Relaxed structures: Pnma Ru2Si(010) on I4/mmm Hf3Te2(001)

2 cells of Ru2Si(010) on 6 of Hf3Te2(001), with [001] along [010]; the film is strained by +4.9% and −0.3% in the plane and −2.2% along its normal. The learned potential PET-MAD placed the film on the substrate, for up to three pairs of terminations. DFT then relaxed up to 6 Å on each side of the interface, with the rest of the substrate held and the rest of the film rigid, and the same atoms of each slab alone.

The interface (36 Hf, 48 Ru, 24 Si and 24 Te atoms), relaxed in r2SCAN+rVV10:
132
Lattice="7.3601 0 0 0 11.0402 0 0 0 40.32" pbc="T T F"
Te 1.845 1.838 6.576
Te 5.525 1.838 6.576
Te 1.845 5.519 6.576
Te 5.525 5.519 6.576
Te 1.845 9.198 6.576
Te 5.525 9.198 6.576
Hf 0.002 3.678 7.898
Hf 3.682 3.678 7.898
Hf 0.002 7.358 7.898
Hf 3.682 7.358 7.898
Hf 0.002 11.038 7.898
Hf 3.682 11.038 7.898
Hf 1.842 1.838 9.582
Hf 5.522 1.838 9.582
Hf 1.842 5.518 9.582
Hf 5.522 5.518 9.582
Hf 1.842 9.198 9.582
Hf 5.522 9.198 9.582
Hf 0 0 11.282
Hf 3.68 0 11.282
Hf 0 3.68 11.282
Hf 3.68 3.68 11.282
Hf 0 7.36 11.282
Hf 3.68 7.36 11.282
Te 1.84 1.84 12.596
Te 5.52 1.84 12.596
Te 1.84 5.52 12.596
Te 5.52 5.52 12.596
Te 1.84 9.2 12.596
Te 5.52 9.2 12.596
Te 0 0 15.68
Te 3.68 0 15.68
Te 0 3.68 15.68
Te 3.68 3.68 15.68
Te 0 7.36 15.68
Te 3.68 7.36 15.68
Hf 1.84 1.84 16.994
Hf 5.52 1.84 16.994
Hf 1.84 5.52 16.994
Hf 5.52 5.52 16.994
Hf 1.84 9.2 16.994
Hf 5.52 9.2 16.994
Hf 7.341 0.013 18.671
Hf 0.035 3.648 18.664
Hf 3.66 3.687 18.709
Hf 3.687 7.379 18.727
Hf 7.348 7.354 18.699
Hf 3.676 11.011 18.738
Hf 5.498 1.835 20.391
Hf 1.841 1.86 20.443
Hf 1.843 5.486 20.401
Hf 5.533 5.482 20.396
Hf 1.847 9.202 20.484
Hf 5.505 9.224 20.463
Te 0.007 0.035 21.616
Te 7.313 3.651 21.618
Te 3.69 7.288 21.701
Te 7.351 7.326 21.654
Te 3.653 0.076 21.779
Te 3.695 3.673 21.774
Ru 3.541 9.168 23.59
Ru 5.971 6.33 23.735
Ru 5.803 0.054 23.849
Ru 1.271 3.233 23.829
Ru 3.132 6.228 24.038
Ru 0.985 8.14 24.014
Si 5.853 8.639 24.035
Si 6.294 2.411 24.127
Si 0.785 5.502 24.184
Si 0.956 10.546 24.189
Ru 3.003 0.803 24.258
Ru 4.119 3.564 24.352
Ru 0.275 1.119 25.821
Si 4.659 5.301 25.817
Si 2.459 2.394 25.935
Ru 6.788 3.928 25.906
Ru 4.641 7.704 25.873
Ru 2.319 9.734 25.939
Si 4.597 10.387 25.877
Ru 4.948 1.712 25.994
Ru 2.05 4.757 26.045
Si 2.22 7.335 25.953
Ru 6.899 9.444 25.996
Ru 7.273 6.678 26.094
Ru 3.836 3.669 27.837
Ru 5.841 0.075 27.916
Ru 3.169 0.885 27.854
Si 6.094 2.563 27.919
Ru 1.155 2.851 27.895
Ru 5.709 5.671 27.924
Si 6.054 8.141 27.899
Ru 1.159 8.382 27.919
Si 0.939 10.846 27.86
Si 0.778 5.278 27.963
Ru 3.139 6.398 27.997
Ru 3.789 9.165 28.041
Ru 0.12 1.083 29.883
Ru 4.859 1.857 29.871
Si 2.403 2.177 29.872
Ru 6.828 3.842 29.89
Ru 2.096 4.623 29.872
Si 4.549 4.929 29.88
Ru 0.12 6.604 29.883
Ru 4.859 7.377 29.871
Si 2.403 7.697 29.872
Ru 6.828 9.362 29.89
Ru 2.096 10.143 29.872
Si 4.549 10.449 29.88
Ru 5.802 0.105 31.847
Ru 3.193 0.885 31.792
Ru 1.157 2.865 31.844
Ru 3.761 3.641 31.788
Ru 5.802 5.625 31.847
Ru 3.193 6.405 31.792
Ru 1.157 8.385 31.844
Ru 3.761 9.161 31.788
Si 6.017 2.535 31.862
Si 0.941 5.299 31.861
Si 6.017 8.055 31.862
Si 0.941 10.819 31.861
Ru 6.86 3.871 33.646
Ru 6.86 9.392 33.646
Ru 0.1 1.108 33.651
Ru 0.1 6.629 33.651
Ru 4.745 1.906 33.788
Si 2.304 2.108 33.787
Ru 2.21 4.653 33.788
Si 4.651 4.873 33.786
Ru 4.745 7.426 33.788
Si 2.304 7.629 33.787
Ru 2.21 10.173 33.788
Si 4.651 10.393 33.786

The strained slab of Pnma Ru2Si(010) alone (48 Ru and 24 Si atoms), relaxed in r2SCAN+rVV10:
72
Lattice="7.3601 0 0 0 11.0402 0 0 0 23.04" pbc="T T F"
Ru 5.892 0.216 6.633
Ru 0.973 2.695 6.642
Si 5.862 2.725 6.609
Si 0.934 5.305 6.631
Ru 5.811 5.447 6.632
Si 6.025 8.012 6.643
Ru 1.101 8.381 6.638
Si 0.949 10.965 6.627
Ru 3.627 3.635 6.741
Ru 3.188 0.881 6.763
Ru 3.13 6.392 6.772
Ru 3.843 9.157 6.791
Ru 4.803 1.904 8.583
Si 2.298 2.155 8.575
Ru 6.83 3.822 8.646
Ru 2.05 4.586 8.588
Si 4.552 4.882 8.578
Ru 0.054 6.58 8.585
Ru 4.828 7.308 8.577
Si 2.333 7.734 8.575
Ru 6.821 9.351 8.586
Ru 2.063 10.152 8.561
Si 4.576 10.528 8.56
Ru 0.038 1.066 8.674
Ru 3.109 0.882 10.544
Ru 3.126 6.393 10.53
Si 6.025 8.105 10.54
Ru 1.115 8.359 10.545
Ru 3.747 9.157 10.519
Ru 5.731 0.084 10.563
Si 6.054 2.543 10.561
Ru 1.136 2.873 10.566
Ru 3.755 3.636 10.56
Si 0.835 5.348 10.551
Ru 5.748 5.622 10.554
Si 0.825 10.801 10.553
Ru 0.08 1.071 12.515
Ru 4.819 1.845 12.503
Si 2.362 2.164 12.503
Ru 6.788 3.829 12.521
Ru 2.056 4.611 12.504
Si 4.509 4.917 12.511
Ru 0.08 6.591 12.515
Ru 4.819 7.365 12.503
Si 2.362 7.684 12.503
Ru 6.788 9.349 12.521
Ru 2.056 10.131 12.504
Si 4.509 10.437 12.511
Ru 3.153 0.873 14.423
Ru 3.721 3.629 14.42
Ru 3.153 6.393 14.423
Ru 3.721 9.149 14.42
Ru 5.762 0.093 14.479
Si 5.977 2.523 14.494
Ru 1.117 2.853 14.475
Si 0.901 5.286 14.492
Ru 5.762 5.613 14.479
Si 5.977 8.043 14.494
Ru 1.117 8.373 14.475
Si 0.901 10.806 14.492
Ru 0.06 1.096 16.282
Ru 6.82 3.859 16.277
Ru 0.06 6.616 16.282
Ru 6.82 9.379 16.277
Ru 4.705 1.894 16.419
Si 2.264 2.096 16.419
Ru 2.17 4.641 16.419
Si 4.611 4.861 16.418
Ru 4.705 7.414 16.419
Si 2.264 7.616 16.419
Ru 2.17 10.161 16.419
Si 4.611 10.381 16.418
